Relaxed structures: P-3m1 SnS2(0001) on P63/mmc MoTe2(0001)

1 cell of SnS2(0001) on 1 of MoTe2(0001), with [1-210] along [11-20]; the film is strained by −3.2% and −3.2% in the plane and +3.6% along its normal. The learned potential PET-MAD placed the film on the substrate, for up to three pairs of terminations. DFT then relaxed up to 6 Å on each side of the interface, with the rest of the substrate held and the rest of the film rigid, and the same atoms of each slab alone.

The strained slab of P-3m1 SnS2(0001) alone (8 S and 4 Sn atoms), relaxed in r2SCAN+rVV10:
12
Lattice="3.5458 0 0 -1.7729 3.0708 0 0 0 34.56" pbc="T T F"
S -0.049 0.106 6.622
Sn -0.05 2.153 8.128
S 1.721 1.129 9.635
S -0.057 0.105 12.696
Sn -0.057 2.153 14.205
S 1.717 1.129 15.713
S -0.057 0.105 18.839
Sn -0.057 2.153 20.348
S 1.717 1.129 21.856
S -0.054 0.109 24.926
Sn -0.053 2.159 26.432
S 1.721 1.135 27.938
